Relaxed structures: Pm-3m Sc3InN(100) on I4/mmm Ba2HfS4(001)

5 cells of Sc3InN(100) on 4 of Ba2HfS4(001), with [02-1] along [010]; the film is strained by −1.1% and −1.1% in the plane and +1.0% along its normal. The learned potential PET-MAD placed the film on the substrate, for up to three pairs of terminations. DFT then relaxed up to 6 Å on each side of the interface, with the rest of the substrate held and the rest of the film rigid, and the same atoms of each slab alone.

The interface (24 Ba, 12 Hf, 15 In, 15 N, 48 S and 45 Sc atoms), relaxed in r2SCAN+rVV10:
159
Lattice="9.8442 0 0 0 9.8442 0 0 0 48" pbc="T T F"
S 4.919 4.919 6.557
S 9.841 4.919 6.557
S 4.919 9.841 6.557
S 9.841 9.841 6.557
Ba 2.464 2.459 6.976
Ba 7.386 2.459 6.976
Ba 2.464 7.381 6.976
Ba 7.386 7.381 6.976
S 0.004 2.459 9.116
S 4.926 2.459 9.116
Hf 0.001 4.92 9.076
S 2.462 4.919 9.116
Hf 4.923 4.92 9.076
S 7.384 4.919 9.116
S 0.004 7.381 9.116
S 4.926 7.381 9.116
Hf 0.001 9.842 9.076
S 2.462 9.841 9.116
Hf 4.923 9.842 9.076
S 7.384 9.841 9.116
Ba 2.461 2.461 11.35
Ba 7.383 2.461 11.35
Ba 2.461 7.383 11.35
Ba 7.383 7.383 11.35
S 0 0 11.669
S 4.922 0 11.669
S 0 4.922 11.669
S 4.922 4.922 11.669
S 2.461 2.461 14.424
S 7.383 2.461 14.424
S 2.461 7.383 14.424
S 7.383 7.383 14.424
Ba 0 0 14.743
Ba 4.922 0 14.743
Ba 0 4.922 14.743
Ba 4.922 4.922 14.743
S 2.461 0 16.981
S 7.383 0 16.981
S 0 2.461 16.981
Hf 2.461 2.461 16.981
S 4.922 2.461 16.981
Hf 7.383 2.461 16.981
S 2.461 4.922 16.981
S 7.383 4.922 16.981
S 0 7.383 16.981
Hf 2.461 7.383 16.981
S 4.922 7.383 16.981
Hf 7.383 7.383 16.981
Ba 0 0 19.219
Ba 4.922 0 19.219
Ba 0 4.922 19.219
Ba 4.922 4.922 19.219
S 2.461 2.461 19.538
S 7.383 2.461 19.538
S 2.461 7.383 19.538
S 7.383 7.383 19.538
S 0 0 22.293
S 4.922 0 22.293
S 0 4.922 22.293
S 4.922 4.922 22.293
Ba 2.461 2.461 22.612
Ba 7.383 2.461 22.612
Ba 2.461 7.383 22.612
Ba 7.383 7.383 22.612
Hf 9.832 4.901 24.656
S 4.909 7.379 24.748
Hf 0.017 9.831 24.658
Hf 4.927 0.004 24.819
S 4.877 2.461 24.782
Hf 4.91 4.917 24.815
S 2.416 4.907 24.949
S 7.412 4.898 24.89
S 7.432 9.843 24.901
S 2.446 9.841 24.971
S 9.838 2.438 25.14
S 0.047 7.363 25.215
Ba 7.189 7.37 26.775
Ba 7.107 2.458 26.905
Ba 2.768 7.341 26.932
Ba 2.591 2.482 26.971
S 5.088 0.024 27.512
S 4.942 4.898 27.486
S 9.464 3.821 28.741
S 1.503 9.674 28.751
Sc 3.634 0.811 30.029
Sc 4.577 3.849 30.009
Sc 6.443 9.708 30.027
Sc 0.587 1.797 30.19
N 2.628 2.813 30.201
Sc 1.567 4.798 30.238
Sc 8.455 5.751 30.249
Sc 5.457 6.721 30.218
Sc 9.396 8.705 30.174
N 8.421 0.832 30.329
Sc 7.507 2.82 30.391
N 6.516 4.787 30.422
N 0.56 6.747 30.383
Sc 2.504 7.787 30.417
N 4.511 8.664 30.411
Sc 2.601 2.787 32.449
Sc 8.446 0.802 32.51
In 5.498 1.812 32.489
Sc 6.466 4.784 32.543
In 3.542 5.74 32.512
Sc 0.553 6.748 32.541
In 7.461 7.731 32.506
Sc 4.553 8.743 32.531
In 1.565 9.722 32.546
In 9.473 3.78 32.552
Sc 3.539 0.834 34.761
N 8.461 0.834 34.761
Sc 0.586 1.819 34.761
N 2.555 2.803 34.761
Sc 7.477 2.803 34.761
Sc 4.524 3.787 34.761
Sc 1.57 4.772 34.761
N 6.492 4.772 34.761
Sc 8.461 5.756 34.761
N 0.586 6.741 34.761
Sc 5.508 6.741 34.761
Sc 2.555 7.725 34.761
N 4.524 8.71 34.761
Sc 9.446 8.71 34.761
Sc 6.492 9.694 34.761
Sc 8.463 0.835 36.997
In 5.51 1.816 36.963
Sc 2.557 2.804 36.997
In 9.448 3.785 36.963
Sc 6.495 4.773 36.997
In 3.541 5.754 36.963
Sc 0.588 6.742 36.997
In 7.479 7.722 36.963
Sc 4.526 8.71 36.997
In 1.573 9.691 36.963
Sc 3.541 0.831 39.239
N 8.462 0.83 39.22
Sc 0.588 1.817 39.241
N 2.555 2.799 39.22
Sc 7.479 2.8 39.239
Sc 4.525 3.785 39.241
Sc 1.573 4.769 39.239
N 6.493 4.767 39.22
Sc 8.463 5.754 39.241
N 0.587 6.736 39.22
Sc 5.51 6.738 39.239
Sc 2.556 7.723 39.241
N 4.524 8.705 39.22
Sc 9.448 8.707 39.239
Sc 6.494 9.692 39.241
In 5.508 1.816 41.345
In 9.445 3.785 41.345
In 3.539 5.754 41.345
In 7.477 7.722 41.345
In 1.57 9.691 41.345
Sc 8.462 0.834 41.427
Sc 2.555 2.803 41.427
Sc 6.493 4.772 41.427
Sc 0.586 6.741 41.427
Sc 4.524 8.71 41.427

The strained slab of Pm-3m Sc3InN(100) alone (15 In, 15 N and 45 Sc atoms), relaxed in r2SCAN+rVV10:
75
Lattice="9.8442 0 0 0 9.8442 0 0 0 25.6" pbc="T T F"
Sc 3.564 0.796 7.189
Sc 0.614 1.779 7.188
Sc 7.502 2.765 7.189
Sc 4.552 3.748 7.188
Sc 1.595 4.734 7.189
Sc 8.489 5.717 7.188
Sc 5.533 6.703 7.189
Sc 2.583 7.686 7.188
Sc 9.471 8.672 7.189
Sc 6.521 9.654 7.188
N 8.489 0.793 7.313
N 2.583 2.762 7.313
N 6.52 4.731 7.313
N 0.614 6.7 7.313
N 4.551 8.669 7.313
Sc 8.491 0.8 9.505
In 5.54 1.781 9.478
Sc 2.585 2.768 9.505
In 9.478 3.75 9.478
Sc 6.522 4.737 9.505
In 3.571 5.719 9.478
Sc 0.616 6.706 9.505
In 7.509 7.688 9.478
Sc 4.553 8.675 9.505
In 1.602 9.657 9.478
Sc 3.568 0.799 11.745
N 8.49 0.799 11.745
Sc 0.615 1.783 11.745
N 2.584 2.767 11.745
Sc 7.506 2.767 11.745
Sc 4.553 3.752 11.745
Sc 1.599 4.736 11.745
N 6.521 4.736 11.745
Sc 8.49 5.721 11.745
N 0.615 6.705 11.745
Sc 5.537 6.705 11.745
Sc 2.584 7.69 11.745
N 4.553 8.674 11.745
Sc 9.475 8.674 11.745
Sc 6.521 9.658 11.745
In 5.539 1.78 13.947
In 9.477 3.749 13.947
In 3.57 5.718 13.947
In 7.508 7.687 13.947
In 1.601 9.656 13.947
Sc 8.492 0.799 13.982
Sc 2.586 2.768 13.982
Sc 6.524 4.737 13.982
Sc 0.617 6.706 13.982
Sc 4.555 8.675 13.982
Sc 3.57 0.796 16.223
N 8.491 0.794 16.205
Sc 0.617 1.781 16.225
N 2.584 2.763 16.205
Sc 7.508 2.765 16.223
Sc 4.554 3.75 16.225
Sc 1.601 4.734 16.223
N 6.522 4.732 16.205
Sc 8.492 5.719 16.225
N 0.616 6.701 16.205
Sc 5.539 6.702 16.223
Sc 2.585 7.688 16.225
N 4.553 8.669 16.205
Sc 9.477 8.671 16.223
Sc 6.523 9.656 16.225
In 5.537 1.78 18.33
In 9.474 3.749 18.33
In 3.568 5.718 18.33
In 7.506 7.687 18.33
In 1.599 9.656 18.33
Sc 8.491 0.799 18.412
Sc 2.584 2.768 18.412
Sc 6.522 4.736 18.412
Sc 0.615 6.705 18.412
Sc 4.553 8.674 18.412

The interface (24 Ba, 12 Hf, 15 In, 15 N, 48 S and 45 Sc atoms), relaxed in r2SCAN+rVV10:
159
Lattice="9.8442 0 0 0 9.8442 0 0 0 48" pbc="T T F"
S 4.919 4.919 6.659
S 9.841 4.919 6.659
S 4.919 9.841 6.659
S 9.841 9.841 6.659
Ba 2.464 2.459 7.078
Ba 7.386 2.459 7.078
Ba 2.464 7.381 7.078
Ba 7.386 7.381 7.078
S 0.004 2.459 9.219
S 4.926 2.459 9.219
Hf 0.001 4.92 9.178
S 2.462 4.919 9.218
Hf 4.923 4.92 9.178
S 7.384 4.919 9.218
S 0.004 7.381 9.219
S 4.926 7.381 9.219
Hf 0.001 9.842 9.178
S 2.462 9.841 9.218
Hf 4.923 9.842 9.178
S 7.384 9.841 9.218
Ba 2.461 2.461 11.453
Ba 7.383 2.461 11.453
Ba 2.461 7.383 11.453
Ba 7.383 7.383 11.453
S 0 0 11.771
S 4.922 0 11.771
S 0 4.922 11.771
S 4.922 4.922 11.771
S 2.461 2.461 14.527
S 7.383 2.461 14.527
S 2.461 7.383 14.527
S 7.383 7.383 14.527
Ba 0 0 14.846
Ba 4.922 0 14.846
Ba 0 4.922 14.846
Ba 4.922 4.922 14.846
S 2.461 0 17.084
S 7.383 0 17.084
S 0 2.461 17.084
Hf 2.461 2.461 17.084
S 4.922 2.461 17.084
Hf 7.383 2.461 17.084
S 2.461 4.922 17.084
S 7.383 4.922 17.084
S 0 7.383 17.084
Hf 2.461 7.383 17.084
S 4.922 7.383 17.084
Hf 7.383 7.383 17.084
Ba 0 0 19.321
Ba 4.922 0 19.321
Ba 0 4.922 19.321
Ba 4.922 4.922 19.321
S 2.461 2.461 19.64
S 7.383 2.461 19.64
S 2.461 7.383 19.64
S 7.383 7.383 19.64
S 0 0 22.396
S 4.922 0 22.396
S 0 4.922 22.396
S 4.922 4.922 22.396
Ba 2.461 2.461 22.714
Ba 7.383 2.461 22.714
Ba 2.461 7.383 22.714
Ba 7.383 7.383 22.714
Hf 4.943 0.049 24.921
S 9.818 2.416 24.863
S 4.946 2.505 24.857
S 2.417 4.946 24.861
Hf 4.873 4.943 24.925
Hf 9.823 4.871 24.926
Hf 0.051 9.823 24.921
S 2.506 9.819 24.858
S 7.343 4.962 25.042
S 9.816 7.342 25.03
S 4.962 7.423 25.038
S 7.425 9.817 25.026
Ba 2.458 2.453 26.946
Ba 7.368 2.466 26.996
Ba 2.472 7.381 26.995
Ba 7.406 7.417 27.052
S 4.958 0.387 27.531
S 9.807 4.518 27.545
S 4.519 4.943 27.539
S 0.388 9.791 27.536
Sc 5.296 1.297 29.965
Sc 9.438 3.547 29.967
Sc 3.57 5.277 29.966
Sc 1.318 9.419 29.966
In 8.274 0.452 30.249
In 2.444 2.423 30.337
In 6.452 4.386 30.257
In 0.474 6.435 30.25
Sc 7.355 7.34 30.336
In 4.408 8.257 30.255
Sc 3.41 0.436 32.323
Sc 0.456 1.454 32.322
Sc 7.365 2.42 32.287
Sc 4.429 3.389 32.324
N 9.342 3.413 32.35
Sc 1.474 4.409 32.322
Sc 2.441 7.344 32.286
N 1.449 9.322 32.35
N 5.386 1.429 32.352
N 3.433 5.366 32.351
Sc 8.391 5.373 32.364
Sc 5.393 6.316 32.368
N 7.363 7.343 32.443
Sc 9.333 8.371 32.363
Sc 6.336 9.314 32.367
In 8.339 0.464 34.61
Sc 5.383 1.441 34.58
In 2.442 2.421 34.608
Sc 9.345 3.401 34.58
In 6.389 4.377 34.61
Sc 3.421 5.363 34.58
In 0.485 6.369 34.609
Sc 7.364 7.343 34.608
In 4.398 8.319 34.611
Sc 1.461 9.324 34.58
Sc 3.426 0.452 36.829
Sc 0.473 1.437 36.829
N 5.395 1.437 36.829
Sc 7.364 2.421 36.829
Sc 4.41 3.406 36.829
N 9.332 3.406 36.829
Sc 1.457 4.39 36.829
N 3.426 5.374 36.829
Sc 8.348 5.374 36.829
Sc 5.395 6.359 36.829
Sc 2.442 7.343 36.829
N 7.364 7.343 36.829
Sc 9.332 8.328 36.829
N 1.457 9.312 36.829
Sc 6.379 9.312 36.829
In 8.352 0.451 39.094
Sc 5.396 1.438 39.069
In 2.445 2.42 39.094
Sc 9.334 3.407 39.069
In 6.383 4.389 39.094
Sc 3.427 5.375 39.069
In 0.476 6.358 39.094
Sc 7.365 7.344 39.069
In 4.414 8.326 39.094
Sc 1.458 9.313 39.069
N 5.394 1.432 41.261
N 9.332 3.401 41.261
N 3.425 5.37 41.261
N 7.363 7.338 41.261
N 1.456 9.307 41.261
Sc 3.425 0.447 41.386
Sc 0.469 1.434 41.387
Sc 7.363 2.416 41.386
Sc 4.407 3.402 41.387
Sc 1.456 4.385 41.386
Sc 8.345 5.371 41.387
Sc 5.394 6.354 41.386
Sc 2.438 7.34 41.387
Sc 9.331 8.323 41.386
Sc 6.376 9.309 41.387

The strained slab of Pm-3m Sc3InN(100) alone (15 In, 15 N and 45 Sc atoms), relaxed in r2SCAN+rVV10:
75
Lattice="9.8442 0 0 0 9.8442 0 0 0 25.6" pbc="T T F"
Sc 5.393 1.433 7.152
Sc 9.331 3.402 7.152
Sc 3.425 5.371 7.152
Sc 7.362 7.339 7.152
Sc 1.456 9.308 7.152
In 8.347 0.449 7.26
In 2.44 2.418 7.26
In 6.378 4.386 7.26
In 0.471 6.355 7.26
In 4.409 8.324 7.26
Sc 3.425 0.449 9.363
Sc 0.471 1.433 9.362
N 5.393 1.433 9.385
Sc 7.362 2.418 9.363
Sc 4.409 3.402 9.362
N 9.331 3.402 9.385
Sc 1.456 4.387 9.363
N 3.425 5.371 9.385
Sc 8.347 5.371 9.362
Sc 5.393 6.355 9.363
Sc 2.44 7.34 9.362
N 7.362 7.34 9.385
Sc 9.331 8.324 9.363
N 1.456 9.309 9.385
Sc 6.378 9.309 9.362
In 8.347 0.449 11.633
Sc 5.393 1.433 11.613
In 2.44 2.418 11.633
Sc 9.331 3.402 11.613
In 6.378 4.387 11.633
Sc 3.424 5.371 11.613
In 0.471 6.355 11.633
Sc 7.362 7.34 11.613
In 4.409 8.324 11.633
Sc 1.456 9.309 11.613
Sc 3.424 0.449 13.854
Sc 0.471 1.434 13.854
N 5.393 1.434 13.854
Sc 7.362 2.418 13.854
Sc 4.409 3.403 13.854
N 9.331 3.403 13.854
Sc 1.456 4.387 13.854
N 3.424 5.372 13.854
Sc 8.346 5.372 13.854
Sc 5.393 6.356 13.854
Sc 2.44 7.34 13.854
N 7.362 7.34 13.854
Sc 9.331 8.325 13.854
N 1.456 9.309 13.854
Sc 6.378 9.309 13.854
In 8.35 0.448 16.119
Sc 5.394 1.435 16.094
In 2.444 2.417 16.119
Sc 9.332 3.404 16.094
In 6.381 4.386 16.119
Sc 3.426 5.373 16.094
In 0.475 6.355 16.119
Sc 7.363 7.341 16.094
In 4.413 8.323 16.119
Sc 1.457 9.31 16.094
N 5.392 1.429 18.287
N 9.33 3.398 18.287
N 3.424 5.367 18.287
N 7.361 7.335 18.287
N 1.455 9.304 18.287
Sc 3.423 0.445 18.411
Sc 0.468 1.431 18.412
Sc 7.361 2.413 18.411
Sc 4.406 3.4 18.412
Sc 1.454 4.382 18.411
Sc 8.343 5.368 18.412
Sc 5.392 6.351 18.411
Sc 2.437 7.337 18.412
Sc 9.33 8.32 18.411
Sc 6.374 9.306 18.412
